Relaxed structures from a DFT study of the Al-terminated θ-CuAl2(110) / 8.2 F atoms per nm² / Al2-terminated θ-CuAl2(110) junction

They can include metastable forms and reference structures, such as a clean host or a free molecule. Learned potentials proposed many of the starting structures, and made any amorphous part.

The stack (Al66Cu36F5), relaxed in r2SCAN under constraints:
107
Lattice="8.3568 0 0 -4.0469 7.3115 0 0 0 39" pbc="T T F"
Al 3.536 1.273 6.5
Al -0.599 3.71 6.5
Al 3.624 6.147 6.5
Cu 1.425 0.054 7.27
Cu -0.642 1.273 7.27
Cu 5.647 2.491 7.27
Cu 3.58 3.71 7.27
Cu 1.512 4.929 7.27
Cu -0.555 6.147 7.27
Al 5.603 0.054 8.041
Al 1.469 2.491 8.041
Al -2.666 4.929 8.041
Al 0 0 9.392
Al 2.85 0.109 9.392
Al 4.222 2.437 9.392
Al -1.285 2.546 9.392
Al 0.088 4.874 9.392
Al 2.937 4.983 9.392
Al 5.603 0.054 10.744
Al 1.469 2.491 10.744
Al -2.666 4.929 10.744
Cu 1.427 0.046 11.503
Cu -0.644 1.272 11.497
Cu 5.651 2.487 11.487
Cu 3.585 3.711 11.495
Cu 1.51 4.94 11.488
Cu -0.555 6.149 11.495
Al 3.542 1.273 12.234
Al -0.599 3.714 12.245
Al 3.618 6.148 12.243
Al 2.151 3.699 13.539
Al 0.725 1.232 13.59
Al 6.267 1.23 13.612
Al 5.049 3.771 13.571
Al -1.939 6.09 13.627
Al 0.878 6.198 13.612
Al 3.532 1.165 14.911
Al -0.579 3.707 14.935
Al 3.66 6.177 14.916
Cu 1.465 2.464 15.551
Cu 1.435 0.042 15.809
Cu -0.654 1.259 15.8
Cu 5.636 2.504 15.787
Cu 1.571 4.934 15.816
Cu -0.512 6.141 15.81
Al 3.546 3.62 15.896
Al 5.619 0.058 16.201
Al -2.588 4.964 16.245
Al 2.876 0.154 18.044
Al 0.288 0.393 18.036
F -0.611 3.721 18.037
F 5.715 0.005 18.061
Al 6.829 2.219 18.053
F -2.649 4.907 18.068
Al 0.271 5.241 18.062
F 3.701 6.135 18.083
F 1.419 2.519 18.194
Al 2.761 4.616 18.201
Al 4.192 2.38 18.271
Al 5.6 0.069 19.928
Al -2.661 4.935 19.895
Al 1.479 2.495 19.95
Cu 1.432 0.054 20.339
Cu -0.635 1.268 20.337
Cu -0.552 6.156 20.317
Cu 5.671 2.5 20.35
Cu 3.592 3.725 20.408
Cu 1.511 4.947 20.363
Al 3.54 1.274 21.164
Al -0.596 3.722 21.205
Al 3.634 6.161 21.207
Al 6.303 1.234 22.513
Al 0.781 1.319 22.507
Al 2.161 3.669 22.526
Al 5.02 3.768 22.521
Al -1.958 6.117 22.503
Al 0.869 6.205 22.513
Al 3.547 1.281 23.861
Al -0.587 3.718 23.873
Al 3.631 6.158 23.878
Cu 1.435 0.063 24.612
Cu -0.632 1.282 24.612
Cu 5.658 2.5 24.612
Cu 3.59 3.719 24.612
Cu 1.523 4.937 24.612
Cu -0.544 6.156 24.612
Al 5.614 0.063 25.383
Al 1.479 2.5 25.383
Al -2.655 4.937 25.383
Al 0.011 0.009 26.734
Al 2.86 0.117 26.734
Al 4.233 2.446 26.734
Al -1.274 2.554 26.734
Al 0.098 4.883 26.734
Al 2.948 4.992 26.734
Al 5.614 0.063 28.086
Al 1.479 2.5 28.086
Al -2.655 4.937 28.086
Cu 1.435 0.063 28.856
Cu -0.632 1.282 28.856
Cu 5.658 2.5 28.856
Cu 3.59 3.719 28.856
Cu 1.523 4.937 28.856
Cu -0.544 6.156 28.856
Al 3.547 1.282 29.626
Al -0.588 3.719 29.626
Al 3.634 6.156 29.626

The stack (Al66Cu36F5), relaxed in r2SCAN under constraints:
107
Lattice="8.3568 0 0 -4.0469 7.3115 0 0 0 39" pbc="T T F"
Al 3.536 1.273 6.5
Al -0.599 3.71 6.5
Al 3.624 6.147 6.5
Cu 1.425 0.054 7.27
Cu -0.642 1.273 7.27
Cu 5.647 2.491 7.27
Cu 3.58 3.71 7.27
Cu 1.512 4.929 7.27
Cu -0.555 6.147 7.27
Al 5.603 0.054 8.041
Al 1.469 2.491 8.041
Al -2.666 4.929 8.041
Al 0 0 9.392
Al 2.85 0.109 9.392
Al 4.222 2.437 9.392
Al -1.285 2.546 9.392
Al 0.088 4.874 9.392
Al 2.937 4.983 9.392
Al 5.603 0.054 10.744
Al 1.469 2.491 10.744
Al -2.666 4.929 10.744
Cu 1.427 0.047 11.501
Cu -0.644 1.271 11.5
Cu 5.654 2.485 11.49
Cu 3.585 3.712 11.489
Cu 1.508 4.942 11.488
Cu -0.554 6.148 11.498
Al 3.542 1.274 12.229
Al 3.624 6.144 12.242
Al -0.602 3.713 12.266
Al 2.134 3.686 13.519
Al 0.725 1.228 13.591
Al 6.269 1.239 13.628
Al 5.056 3.777 13.558
Al -1.939 6.088 13.621
Al 0.882 6.198 13.622
Al 3.546 1.16 14.889
Al 3.65 6.199 14.912
Al -0.566 3.699 14.999
Cu 1.485 2.456 15.549
Cu 1.424 0.033 15.808
Cu -0.651 1.275 15.805
Cu 5.63 2.519 15.808
Al 3.541 3.662 15.839
Cu 1.555 4.935 15.813
Cu -0.518 6.139 15.809
Al 5.629 0.056 16.247
Al -2.579 4.955 16.223
Al 0.198 0.419 18.033
F 3.565 1.287 18.021
Al -1.228 2.594 18.036
Al 0.072 4.842 18.046
F 5.595 0.08 18.069
F 5.584 4.983 18.076
F 3.577 6.188 18.076
Al -1.357 7.073 18.06
F 1.535 2.5 18.186
Al 4.496 2.771 18.197
Al 2.663 4.644 18.163
Al 5.619 0.069 19.895
Al 1.477 2.506 19.943
Al -2.641 4.94 19.941
Cu 1.434 0.063 20.328
Cu -0.629 1.284 20.329
Cu -0.545 6.163 20.312
Cu 5.674 2.506 20.353
Cu 3.597 3.733 20.384
Cu 1.515 4.949 20.363
Al 3.553 1.279 21.197
Al -0.582 3.723 21.164
Al 3.635 6.17 21.2
Al 6.31 1.242 22.503
Al 0.787 1.324 22.501
Al 2.167 3.674 22.517
Al 5.023 3.777 22.519
Al -1.955 6.122 22.502
Al 0.873 6.21 22.501
Al 3.548 1.288 23.866
Al -0.584 3.725 23.856
Al 3.639 6.162 23.871
Cu 1.439 0.069 24.605
Cu -0.629 1.288 24.605
Cu 5.661 2.507 24.605
Cu 3.593 3.725 24.605
Cu 1.526 4.944 24.605
Cu -0.541 6.162 24.605
Al 5.617 0.069 25.376
Al 1.482 2.507 25.376
Al -2.652 4.944 25.376
Al 0.014 0.015 26.727
Al 2.863 0.124 26.727
Al 4.236 2.452 26.727
Al -1.271 2.561 26.727
Al 0.101 4.889 26.727
Al 2.951 4.998 26.727
Al 5.617 0.069 28.079
Al 1.482 2.507 28.079
Al -2.652 4.944 28.079
Cu 1.439 0.069 28.849
Cu -0.629 1.288 28.849
Cu 5.661 2.507 28.849
Cu 3.593 3.725 28.849
Cu 1.526 4.944 28.849
Cu -0.541 6.162 28.849
Al 3.55 1.288 29.619
Al -0.585 3.725 29.619
Al 3.637 6.162 29.619

The stack (Al66Cu36F5), relaxed in r2SCAN under constraints:
107
Lattice="8.3568 0 0 -4.0469 7.3115 0 0 0 39" pbc="T T F"
Al 3.536 1.273 6.5
Al -0.599 3.71 6.5
Al 3.624 6.147 6.5
Cu 1.425 0.054 7.27
Cu -0.642 1.273 7.27
Cu 5.647 2.491 7.27
Cu 3.58 3.71 7.27
Cu 1.512 4.929 7.27
Cu -0.555 6.147 7.27
Al 5.603 0.054 8.041
Al 1.469 2.491 8.041
Al -2.666 4.929 8.041
Al 0 0 9.392
Al 2.85 0.109 9.392
Al 4.222 2.437 9.392
Al -1.285 2.546 9.392
Al 0.088 4.874 9.392
Al 2.937 4.983 9.392
Al 5.603 0.054 10.744
Al 1.469 2.491 10.744
Al -2.666 4.929 10.744
Cu 1.421 0.062 11.492
Cu -0.643 1.277 11.496
Cu 5.644 2.49 11.51
Cu 3.58 3.704 11.508
Cu 1.516 4.921 11.489
Cu -0.555 6.146 11.489
Al 3.529 1.264 12.25
Al -0.593 3.711 12.237
Al 3.622 6.15 12.243
Al -2.024 6.083 13.549
Al 6.324 1.241 13.616
Al 0.788 1.296 13.624
Al 2.134 3.667 13.613
Al 4.984 3.743 13.62
Al 0.907 6.212 13.552
Al 3.557 1.322 14.916
Al -0.596 3.616 14.877
Al 3.607 6.157 14.891
Cu 3.539 3.705 15.747
Cu 1.437 0.001 15.839
Cu -0.612 1.271 15.82
Cu 5.655 2.482 15.761
Cu 1.492 4.954 15.823
Al -0.575 6.11 15.813
Al 5.661 0.108 16.215
Al 1.493 2.473 16.201
Al 5.578 4.836 16.218
F -0.582 3.753 18.048
F 5.63 0.073 18.082
Al 0.214 0.365 18.076
F 3.584 1.335 18.06
Al 6.828 2.261 18.076
F 1.491 2.535 18.07
Cu 4.691 3.217 18.08
Al 2.812 4.606 18.068
F 3.645 6.166 18.073
Al 0.334 5.236 18.199
Al -1.343 7.177 18.201
Al 1.503 2.487 19.943
Al 5.6 0.078 19.958
Al -2.679 4.89 19.96
Cu 1.412 0.038 20.341
Cu -0.63 1.292 20.322
Cu 5.664 2.493 20.387
Cu 3.588 3.712 20.387
Cu 1.543 4.938 20.354
Cu -0.554 6.132 20.379
Al 3.541 1.272 21.208
Al -0.563 3.702 21.24
Al 3.619 6.168 21.243
Al 6.313 1.235 22.522
Al 0.783 1.315 22.517
Al 2.168 3.666 22.527
Al 5.016 3.767 22.527
Al -1.965 6.111 22.527
Al 0.878 6.195 22.53
Al 3.545 1.275 23.885
Al -0.582 3.715 23.893
Al 3.635 6.156 23.894
Cu 1.438 0.06 24.622
Cu -0.63 1.279 24.622
Cu 5.66 2.497 24.622
Cu 3.592 3.716 24.622
Cu 1.525 4.934 24.622
Cu -0.542 6.153 24.622
Al 5.616 0.06 25.392
Al 1.481 2.497 25.392
Al -2.653 4.934 25.392
Al 0.013 0.006 26.743
Al 2.862 0.114 26.743
Al 4.235 2.443 26.743
Al -1.272 2.552 26.743
Al 0.1 4.88 26.743
Al 2.95 4.989 26.743
Al 5.616 0.06 28.095
Al 1.481 2.497 28.095
Al -2.653 4.934 28.095
Cu 1.438 0.06 28.865
Cu -0.63 1.279 28.865
Cu 5.66 2.497 28.865
Cu 3.592 3.716 28.865
Cu 1.525 4.934 28.865
Cu -0.542 6.153 28.865
Al 3.549 1.279 29.636
Al -0.586 3.716 29.636
Al 3.636 6.153 29.636

The stack (Al68Cu37F5), relaxed in r2SCAN under constraints:
110
Lattice="8.3568 0 0 -4.0469 7.3115 0 0 0 39" pbc="T T F"
Al 3.536 1.273 6.5
Al -0.599 3.71 6.5
Al 3.624 6.147 6.5
Cu 1.425 0.054 7.27
Cu -0.642 1.273 7.27
Cu 5.647 2.491 7.27
Cu 3.58 3.71 7.27
Cu 1.512 4.929 7.27
Cu -0.555 6.147 7.27
Al 5.603 0.054 8.041
Al 1.469 2.491 8.041
Al -2.666 4.929 8.041
Al 0 0 9.392
Al 2.85 0.109 9.392
Al 4.222 2.437 9.392
Al -1.285 2.546 9.392
Al 0.088 4.874 9.392
Al 2.937 4.983 9.392
Al 5.603 0.054 10.744
Al 1.469 2.491 10.744
Al -2.666 4.929 10.744
Cu 1.422 0.058 11.498
Cu -0.638 1.281 11.504
Cu 5.647 2.485 11.502
Cu 3.566 3.701 11.467
Cu 1.506 4.933 11.505
Cu -0.558 6.149 11.498
Al 3.528 1.263 12.243
Al 3.625 6.144 12.225
Al -0.602 3.723 12.279
Al 4.991 3.846 13.506
Al 6.296 1.169 13.589
Al 0.775 1.315 13.62
Al 2.114 3.663 13.584
Al -1.945 6.142 13.62
Al 0.846 6.154 13.643
Al 3.537 1.289 14.928
Al 3.574 6.201 14.931
Al -0.543 3.717 15.012
Cu 5.672 2.567 15.536
Cu 3.597 3.736 15.56
Cu 1.431 0.061 15.756
Cu -0.654 1.302 15.781
Cu -0.54 6.185 15.791
Cu 1.509 4.928 15.875
Al -2.665 4.928 16.309
Al 1.557 2.465 16.384
Al 5.533 0.257 16.494
Al 3.209 4.741 17.712
Al 4.183 7.215 17.79
F 4.765 0.989 18.021
Al 0.293 5.16 17.989
F 2.015 2.346 18.19
Cu -1.94 6.217 18.269
F 6.58 2.755 18.828
F 4.12 3.598 18.817
F 0.408 3.933 19.321
Al 1.626 1.063 19.42
Al 0.005 7.309 19.408
Al 5.701 4.2 19.461
Al 2.405 6.278 19.719
Al 7.338 1.435 19.847
Al 0.761 4.024 21.149
Al -3.372 6.378 21.116
Al 4.969 1.602 21.499
Cu 2.822 0.408 21.609
Cu 0.728 1.587 21.68
Cu 2.888 5.184 21.831
Cu 0.83 6.435 21.793
Cu -1.311 2.82 21.907
Cu 4.998 4.03 21.857
Al 2.8 2.813 22.569
Al -1.26 5.274 22.556
Al 7.049 0.31 22.671
Al 1.431 0.362 23.867
Al 4.22 0.401 23.913
Al 0.136 2.837 23.932
Al 1.483 5.187 23.944
Al 4.358 5.333 23.922
Al 5.618 2.745 23.979
Al 7.013 0.376 25.31
Al 2.859 2.803 25.254
Al -1.26 5.259 25.259
Cu 2.827 0.376 26.017
Cu 0.76 1.594 26.017
Cu -1.307 2.813 26.017
Cu 4.982 4.032 26.017
Cu 2.915 5.25 26.017
Cu 0.848 6.469 26.017
Al 4.938 1.594 26.788
Al 0.804 4.032 26.788
Al -3.331 6.469 26.788
Al -0.665 1.54 28.139
Al 2.185 1.649 28.139
Al 3.557 3.977 28.139
Al -1.95 4.086 28.139
Al -0.577 6.414 28.139
Al 2.272 6.523 28.139
Al 4.938 1.594 29.491
Al 0.804 4.032 29.491
Al -3.331 6.469 29.491
Cu 2.827 0.376 30.261
Cu 0.76 1.594 30.261
Cu -1.307 2.813 30.261
Cu 4.982 4.032 30.261
Cu 2.915 5.25 30.261
Cu 0.848 6.469 30.261
Al 7.006 0.376 31.031
Al 2.871 2.813 31.031
Al -1.264 5.25 31.031

The stack (Al70Cu38F5), relaxed in r2SCAN under constraints:
113
Lattice="8.3568 0 0 -4.0469 7.3115 0 0 0 39" pbc="T T F"
Al 3.536 1.273 6.5
Al -0.599 3.71 6.5
Al 3.624 6.147 6.5
Cu 1.425 0.054 7.27
Cu -0.642 1.273 7.27
Cu 5.647 2.491 7.27
Cu 3.58 3.71 7.27
Cu 1.512 4.929 7.27
Cu -0.555 6.147 7.27
Al 5.603 0.054 8.041
Al 1.469 2.491 8.041
Al -2.666 4.929 8.041
Al 0 0 9.392
Al 2.85 0.109 9.392
Al 4.222 2.437 9.392
Al -1.285 2.546 9.392
Al 0.088 4.874 9.392
Al 2.937 4.983 9.392
Al 5.603 0.054 10.744
Al 1.469 2.491 10.744
Al -2.666 4.929 10.744
Cu 1.424 0.061 11.501
Cu -0.651 1.274 11.497
Cu 5.645 2.49 11.506
Cu 3.589 3.714 11.494
Cu 1.502 4.931 11.51
Cu -0.569 6.146 11.497
Al 3.624 6.156 12.25
Al 3.55 1.272 12.278
Al -0.62 3.702 12.278
Al 2.163 3.582 13.524
Al 0.725 1.257 13.614
Al 5.019 3.745 13.632
Al -2.016 6.095 13.609
Al 0.842 6.297 13.559
Al 6.308 1.277 13.662
Al 3.639 6.151 14.91
Al 3.599 1.238 15.004
Al -0.713 3.722 14.993
Cu 1.497 4.929 15.494
Cu 3.57 3.724 15.691
Cu -0.585 6.102 15.692
Cu 1.44 0.044 15.823
Cu -0.641 1.277 15.824
Cu 5.62 2.494 15.938
Al 1.459 2.517 16.056
Al 1.657 7.247 16.418
Al 5.545 4.995 16.521
F 1.421 2.894 17.803
Al -0.49 6.924 17.902
Al 4.087 7.165 17.891
Al 4.281 2.78 18.034
Al 6.895 2.224 18.08
F 3.215 1.306 18.375
F -0.631 3.771 18.656
Cu 3.665 4.979 18.81
Cu 1.735 6.478 18.882
Al 1.184 4.129 19.066
F -1.498 6.274 19.245
F 1.067 2.688 20.159
Al 0.017 1.188 20.333
Al 5.67 1.305 20.315
Al -2.957 6.033 20.329
Al 4.337 3.642 20.625
Al 0.302 6.325 20.773
Al 2.87 5.946 21.576
Al -1.407 3.636 22.047
Al 2.85 1.136 22.175
Cu -3.377 7.266 22.436
Cu 7.001 1.17 22.479
Cu 4.916 2.347 22.614
Cu 2.842 3.594 22.632
Cu 0.773 4.801 22.605
Cu -1.322 6.027 22.562
Al 0.714 2.386 23.369
Al 4.873 4.879 23.382
Al 0.941 7.201 23.444
Al 3.479 2.3 24.725
Al 6.353 2.432 24.696
Al -0.669 4.779 24.702
Al 2.209 4.887 24.71
Al 3.591 7.236 24.652
Al -1.968 7.288 24.692
Al 0.706 2.368 26.037
Al 4.945 4.813 26.05
Al 0.808 7.247 26.089
Cu 6.964 1.156 26.791
Cu 4.897 2.375 26.791
Cu 2.83 3.593 26.791
Cu 0.762 4.812 26.791
Cu -1.305 6.031 26.791
Cu -3.372 7.249 26.791
Al 2.786 1.156 27.561
Al -1.349 3.593 27.561
Al 2.873 6.031 27.561
Al 5.539 1.102 28.913
Al 0.032 1.211 28.913
Al 1.405 3.539 28.913
Al 4.254 3.648 28.913
Al -2.73 5.976 28.913
Al 0.12 6.085 28.913
Al 2.786 1.156 30.264
Al -1.349 3.593 30.264
Al 2.873 6.031 30.264
Cu 6.964 1.156 31.035
Cu 4.897 2.375 31.035
Cu 2.83 3.593 31.035
Cu 0.762 4.812 31.035
Cu -1.305 6.031 31.035
Cu -3.372 7.249 31.035
Al 0.718 2.375 31.805
Al 4.941 4.812 31.805
Al 0.806 7.249 31.805

One of the parted halves (Al36Cu18F5), relaxed in r2SCAN with the first 27 atoms held:
59
Lattice="8.3568 0 0 -4.0469 7.3115 0 0 0 39" pbc="T T F"
Cu 1.427 0.059 24.577
Cu -0.641 1.278 24.577
Cu 5.649 2.496 24.577
Cu 3.582 3.715 24.577
Cu 1.514 4.933 24.577
Cu -0.553 6.152 24.577
Al 5.605 0.059 25.347
Al 1.47 2.496 25.347
Al -2.664 4.933 25.347
Al 0.002 0.005 26.699
Al 2.851 0.113 26.699
Al 4.224 2.442 26.699
Al -1.283 2.55 26.699
Al 0.089 4.879 26.699
Al 2.939 4.988 26.699
Al 5.605 0.059 28.05
Al 1.47 2.496 28.05
Al -2.664 4.933 28.05
Cu 1.427 0.059 28.821
Cu -0.641 1.278 28.821
Cu 5.649 2.496 28.821
Cu 3.582 3.715 28.821
Cu 1.514 4.933 28.821
Cu -0.553 6.152 28.821
Al 3.538 1.278 29.591
Al -0.597 3.715 29.591
Al 3.625 6.152 29.591
F 5.733 2.398 17.132
F 3.582 3.715 17.103
F 1.433 5.035 17.133
F -0.37 1.241 17.163
F -0.822 6.191 17.163
Al 4.237 2.389 18.166
Al -1.146 2.581 18.189
Al -0.045 4.853 18.189
Al 2.93 5.042 18.166
Al 2.942 0.231 18.357
Al 4.223 7.202 18.357
Al 5.607 0.062 19.764
Al 1.46 2.508 19.789
Al -2.651 4.926 19.788
Cu 1.428 0.061 20.292
Cu 5.645 2.505 20.32
Cu 3.582 3.718 20.276
Cu 1.52 4.93 20.32
Cu -0.534 6.136 20.35
Cu -0.657 1.299 20.35
Al 3.539 1.288 21.209
Al -0.596 3.717 21.231
Al 3.627 6.146 21.21
Al 6.29 1.227 22.476
Al 0.778 1.329 22.475
Al 2.165 3.667 22.467
Al 4.998 3.764 22.467
Al -1.971 6.103 22.474
Al 0.874 6.205 22.477
Al 3.537 1.274 23.837
Al 3.626 6.155 23.837
Al -0.597 3.715 23.86

One of the parted halves (Al36Cu18F4), relaxed in r2SCAN with the first 27 atoms held:
58
Lattice="8.3568 0 0 -4.0469 7.3115 0 0 0 39" pbc="T T F"
Cu 1.427 0.059 24.577
Cu -0.641 1.278 24.577
Cu 5.649 2.496 24.577
Cu 3.582 3.715 24.577
Cu 1.514 4.933 24.577
Cu -0.553 6.152 24.577
Al 5.605 0.059 25.347
Al 1.47 2.496 25.347
Al -2.664 4.933 25.347
Al 0.002 0.005 26.699
Al 2.851 0.113 26.699
Al 4.224 2.442 26.699
Al -1.283 2.55 26.699
Al 0.089 4.879 26.699
Al 2.939 4.988 26.699
Al 5.605 0.059 28.05
Al 1.47 2.496 28.05
Al -2.664 4.933 28.05
Cu 1.427 0.059 28.821
Cu -0.641 1.278 28.821
Cu 5.649 2.496 28.821
Cu 3.582 3.715 28.821
Cu 1.514 4.933 28.821
Cu -0.553 6.152 28.821
Al 3.538 1.278 29.591
Al -0.597 3.715 29.591
Al 3.625 6.152 29.591
F 1.414 0.17 17.169
F 7.49 1.286 17.15
F 1.625 4.749 17.15
F -0.46 6.2 17.168
Al 2.924 0.244 18.206
Al 0.103 4.785 18.176
Al 4.214 7.285 18.176
Al 4.243 2.483 18.281
Al -1.346 2.673 18.263
Al 3.074 4.991 18.259
Al -2.674 4.92 19.731
Al 5.615 0.064 19.767
Al 1.47 2.507 19.764
Cu 1.423 0.05 20.3
Cu -0.624 1.278 20.331
Cu 1.504 4.948 20.331
Cu -0.56 6.146 20.299
Cu 5.661 2.489 20.384
Cu 3.568 3.724 20.386
Al 3.533 1.273 21.153
Al -0.604 3.724 21.191
Al 3.636 6.151 21.192
Al 6.298 1.217 22.483
Al 0.783 1.328 22.47
Al 2.146 3.664 22.484
Al 5.012 3.779 22.493
Al -1.965 6.12 22.463
Al 0.868 6.205 22.47
Al 3.539 1.281 23.815
Al -0.594 3.71 23.837
Al 3.621 6.152 23.838

One of the parted halves (Al31Cu18F3), relaxed in r2SCAN with the first 21 atoms held:
52
Lattice="8.3568 0 0 -4.0469 7.3115 0 0 0 39" pbc="T T F"
Al 3.536 1.273 6.5
Al -0.599 3.71 6.5
Al 3.624 6.147 6.5
Cu 1.425 0.054 7.27
Cu -0.642 1.273 7.27
Cu 5.647 2.491 7.27
Cu 3.58 3.71 7.27
Cu 1.512 4.929 7.27
Cu -0.555 6.147 7.27
Al 5.603 0.054 8.041
Al 1.469 2.491 8.041
Al -2.666 4.929 8.041
Al 0 0 9.392
Al 2.85 0.109 9.392
Al 4.222 2.437 9.392
Al -1.285 2.546 9.392
Al 0.088 4.874 9.392
Al 2.937 4.983 9.392
Al 5.603 0.054 10.744
Al 1.469 2.491 10.744
Al -2.666 4.929 10.744
Cu 1.424 0.057 11.495
Cu -0.643 1.267 11.49
Cu 5.642 2.489 11.49
Cu 3.582 3.711 11.495
Cu 1.521 4.932 11.483
Cu -0.557 6.156 11.483
Al -0.598 3.712 12.223
Al 3.527 1.277 12.297
Al 3.632 6.141 12.298
Al 6.299 1.236 13.562
Al 0.773 1.316 13.608
Al 2.177 3.665 13.597
Al 4.998 3.752 13.607
Al -1.983 6.117 13.597
Al 0.86 6.186 13.555
Al -0.586 3.735 14.909
Al 3.459 1.312 15.132
Al 3.693 6.1 15.132
Cu -0.652 1.28 15.673
Cu 5.656 2.489 15.673
Cu 1.517 4.929 15.658
Cu -0.559 6.153 15.659
Cu 1.418 0.054 15.773
Cu 3.581 3.705 15.773
Al 5.596 0.045 16.135
Al 1.384 2.556 16.474
Al -2.571 4.888 16.473
Al -1.282 2.554 17.806
F 0.482 2.813 18.094
F -1.911 4.223 18.094
F 6.537 1.644 19.072

One of the parted halves (Al35Cu18F2), relaxed in r2SCAN with the first 27 atoms held:
55
Lattice="8.3568 0 0 -4.0469 7.3115 0 0 0 39" pbc="T T F"
Cu 1.427 0.059 24.577
Cu -0.641 1.278 24.577
Cu 5.649 2.496 24.577
Cu 3.582 3.715 24.577
Cu 1.514 4.933 24.577
Cu -0.553 6.152 24.577
Al 5.605 0.059 25.347
Al 1.47 2.496 25.347
Al -2.664 4.933 25.347
Al 0.002 0.005 26.699
Al 2.851 0.113 26.699
Al 4.224 2.442 26.699
Al -1.283 2.55 26.699
Al 0.089 4.879 26.699
Al 2.939 4.988 26.699
Al 5.605 0.059 28.05
Al 1.47 2.496 28.05
Al -2.664 4.933 28.05
Cu 1.427 0.059 28.821
Cu -0.641 1.278 28.821
Cu 5.649 2.496 28.821
Cu 3.582 3.715 28.821
Cu 1.514 4.933 28.821
Cu -0.553 6.152 28.821
Al 3.538 1.278 29.591
Al -0.597 3.715 29.591
Al 3.625 6.152 29.591
F 1.207 0.049 17.168
F 3.679 3.516 17.169
Al 2.865 4.859 18.172
Al 0.247 5.145 18.151
Al -1.272 7.296 18.172
Al 3.992 2.212 18.42
Al 4.225 7.003 18.42
Al 5.612 0.07 19.549
Al 1.486 2.468 19.765
Al -2.695 4.933 19.764
Cu -0.64 1.254 20.265
Cu 5.629 2.485 20.265
Cu 1.438 0.039 20.388
Cu 3.56 3.714 20.388
Cu 1.511 4.943 20.375
Cu -0.542 6.153 20.375
Al -0.615 3.683 21.055
Al 3.578 1.245 21.241
Al 3.578 6.17 21.241
Al 6.309 1.252 22.436
Al 0.773 1.302 22.471
Al 2.132 3.646 22.492
Al 4.986 3.744 22.471
Al -1.978 6.069 22.492
Al 0.881 6.221 22.499
Al -0.596 3.717 23.766
Al 3.539 1.278 23.869
Al 3.625 6.153 23.869

One of the parted halves (Al30Cu18), relaxed in r2SCAN with the first 21 atoms held:
48
Lattice="8.3568 0 0 -4.0469 7.3115 0 0 0 39" pbc="T T F"
Al 3.536 1.273 6.5
Al -0.599 3.71 6.5
Al 3.624 6.147 6.5
Cu 1.425 0.054 7.27
Cu -0.642 1.273 7.27
Cu 5.647 2.491 7.27
Cu 3.58 3.71 7.27
Cu 1.512 4.929 7.27
Cu -0.555 6.147 7.27
Al 5.603 0.054 8.041
Al 1.469 2.491 8.041
Al -2.666 4.929 8.041
Al 0 0 9.392
Al 2.85 0.109 9.392
Al 4.222 2.437 9.392
Al -1.285 2.546 9.392
Al 0.088 4.874 9.392
Al 2.937 4.983 9.392
Al 5.603 0.054 10.744
Al 1.469 2.491 10.744
Al -2.666 4.929 10.744
Cu 1.425 0.055 11.485
Cu -0.643 1.273 11.485
Cu 5.647 2.492 11.485
Cu 3.58 3.71 11.485
Cu 1.512 4.929 11.485
Cu -0.555 6.147 11.485
Al 3.536 1.273 12.259
Al -0.599 3.71 12.259
Al 3.624 6.148 12.259
Al 6.3 1.238 13.578
Al 0.771 1.309 13.578
Al 2.166 3.675 13.578
Al 4.993 3.747 13.577
Al -1.969 6.113 13.578
Al 0.859 6.184 13.578
Al 3.536 1.275 14.997
Al -0.599 3.712 14.997
Al 3.623 6.149 14.996
Cu 1.425 0.056 15.69
Cu -0.643 1.275 15.689
Cu 5.647 2.494 15.689
Cu 3.58 3.712 15.689
Cu 1.512 4.931 15.69
Cu -0.555 6.149 15.69
Al 5.603 0.056 16.175
Al 1.469 2.493 16.175
Al -2.666 4.931 16.174

One of the parted halves (Al36Cu18F5), relaxed in r2SCAN with the first 27 atoms held:
59
Lattice="8.3568 0 0 -4.0469 7.3115 0 0 0 39" pbc="T T F"
Cu 1.427 0.059 24.577
Cu -0.641 1.278 24.577
Cu 5.649 2.496 24.577
Cu 3.582 3.715 24.577
Cu 1.514 4.933 24.577
Cu -0.553 6.152 24.577
Al 5.605 0.059 25.347
Al 1.47 2.496 25.347
Al -2.664 4.933 25.347
Al 0.002 0.005 26.699
Al 2.851 0.113 26.699
Al 4.224 2.442 26.699
Al -1.283 2.55 26.699
Al 0.089 4.879 26.699
Al 2.939 4.988 26.699
Al 5.605 0.059 28.05
Al 1.47 2.496 28.05
Al -2.664 4.933 28.05
Cu 1.427 0.059 28.821
Cu -0.641 1.278 28.821
Cu 5.649 2.496 28.821
Cu 3.582 3.715 28.821
Cu 1.514 4.933 28.821
Cu -0.553 6.152 28.821
Al 3.538 1.278 29.591
Al -0.597 3.715 29.591
Al 3.625 6.152 29.591
F 5.679 2.229 17.058
F 1.594 5.122 17.121
F -0.743 6.232 17.093
F 3.68 3.753 17.211
F -0.565 3.66 17.477
Al 2.716 0.273 18.249
Al 7.069 2.166 18.188
Al 4.206 2.326 18.208
Al 0.159 5.134 18.176
Al 3.068 5.116 18.257
Al -3.953 7.304 18.255
Al 5.604 0.069 19.811
Al 1.521 2.462 19.915
Al -2.719 4.985 19.882
Cu 5.665 2.532 20.261
Cu 1.504 4.903 20.27
Cu -0.563 6.14 20.291
Cu 1.431 0.061 20.439
Cu -0.624 1.3 20.392
Cu 3.585 3.709 20.361
Al 3.575 1.266 21.227
Al -0.599 3.722 21.168
Al 3.59 6.164 21.196
Al 0.861 6.193 22.45
Al 6.277 1.228 22.471
Al 0.796 1.35 22.524
Al 2.169 3.691 22.481
Al 5.008 3.753 22.479
Al -1.973 6.085 22.499
Al -0.599 3.715 23.827
Al 3.628 6.154 23.843
Al 3.54 1.274 23.858
